Relaxed structures: Ca2BeN2

In Ca2BeN2, every Ca atom was replaced by Mg, Sr or Ba. Each began in the structure of Ca2BeN2, and the atoms and the lattice relaxed within its symmetry.

Ca2BeN2 (I4/mmm), relaxed in r2SCAN (VASP):
{"group": "I4/mmm", "cell": {"a": 3.553, "c": 11.515}, "sites": [["Be", "2a", 0, 0, 0], ["Ca", "4e", 0, 0, 0.3443], ["N", "4e", 0, 0, 0.133]]}

Ca2BeN2 (I4/mmm), relaxed in revTPSS (VASP):
{"group": "I4/mmm", "cell": {"a": 3.561, "c": 11.549}, "sites": [["Be", "2a", 0, 0, 0], ["Ca", "4e", 0, 0, 0.3452], ["N", "4e", 0, 0, 0.1337]]}

Mg2BeN2 (I4/mmm), relaxed in r2SCAN (VASP):
{"group": "I4/mmm", "cell": {"a": 3.107, "c": 10.95}, "sites": [["Be", "2a", 0, 0, 0], ["Mg", "4e", 0, 0, 0.3352], ["N", "4e", 0, 0, 0.1389]]}

Mg2BeN2 (I4/mmm), relaxed in PBEsol (VASP):
{"group": "I4/mmm", "cell": {"a": 3.108, "c": 10.979}, "sites": [["Be", "2a", 0, 0, 0], ["Mg", "4e", 0, 0, 0.3358], ["N", "4e", 0, 0, 0.1395]]}

Mg2BeN2 (I4/mmm), relaxed in revTPSS (VASP):
{"group": "I4/mmm", "cell": {"a": 3.125, "c": 11.004}, "sites": [["Be", "2a", 0, 0, 0], ["Mg", "4e", 0, 0, 0.3362], ["N", "4e", 0, 0, 0.1394]]}

Sr2BeN2 (I4/mmm), relaxed in r2SCAN (VASP):
{"group": "I4/mmm", "cell": {"a": 3.822, "c": 11.834}, "sites": [["Be", "2a", 0, 0, 0], ["N", "4e", 0, 0, 0.1298], ["Sr", "4e", 0, 0, 0.348]]}

Sr2BeN2 (I4/mmm), relaxed in PBEsol (VASP):
{"group": "I4/mmm", "cell": {"a": 3.786, "c": 11.788}, "sites": [["Be", "2a", 0, 0, 0], ["N", "4e", 0, 0, 0.1311], ["Sr", "4e", 0, 0, 0.3482]]}

Sr2BeN2 (I4/mmm), relaxed in revTPSS (VASP):
{"group": "I4/mmm", "cell": {"a": 3.824, "c": 11.861}, "sites": [["Be", "2a", 0, 0, 0], ["N", "4e", 0, 0, 0.1306], ["Sr", "4e", 0, 0, 0.3487]]}

Ba2BeN2 (I4/mmm), relaxed in r2SCAN (VASP):
{"group": "I4/mmm", "cell": {"a": 4.103, "c": 12.132}, "sites": [["Ba", "4e", 0, 0, 0.3495], ["Be", "2a", 0, 0, 0], ["N", "4e", 0, 0, 0.1269]]}

Ba2BeN2 (I4/mmm), relaxed in PBEsol (VASP):
{"group": "I4/mmm", "cell": {"a": 4.05, "c": 12.062}, "sites": [["Ba", "4e", 0, 0, 0.3498], ["Be", "2a", 0, 0, 0], ["N", "4e", 0, 0, 0.1283]]}

Ba2BeN2 (I4/mmm), relaxed in revTPSS (VASP):
{"group": "I4/mmm", "cell": {"a": 4.092, "c": 12.153}, "sites": [["Ba", "4e", 0, 0, 0.3501], ["Be", "2a", 0, 0, 0], ["N", "4e", 0, 0, 0.1277]]}

Sr2BeN2 (I4/mmm), held on the lattice of Ca2BeN2, relaxed in r2SCAN (VASP):
{"group": "I4/mmm", "cell": {"a": 3.553, "c": 11.515}, "sites": [["Be", "2a", 0, 0, 0], ["N", "4e", 0, 0, 0.1297], ["Sr", "4e", 0, 0, 0.3499]]}

Sr2BeN2 (I4/mmm), held on the lattice of Ca2BeN2, relaxed in PBEsol (VASP):
{"group": "I4/mmm", "cell": {"a": 3.521, "c": 11.47}, "sites": [["Be", "2a", 0, 0, 0], ["N", "4e", 0, 0, 0.131], ["Sr", "4e", 0, 0, 0.3503]]}

Sr2BeN2 (I4/mmm), held on the lattice of Ca2BeN2, relaxed in revTPSS (VASP):
{"group": "I4/mmm", "cell": {"a": 3.561, "c": 11.55}, "sites": [["Be", "2a", 0, 0, 0], ["N", "4e", 0, 0, 0.1306], ["Sr", "4e", 0, 0, 0.3508]]}
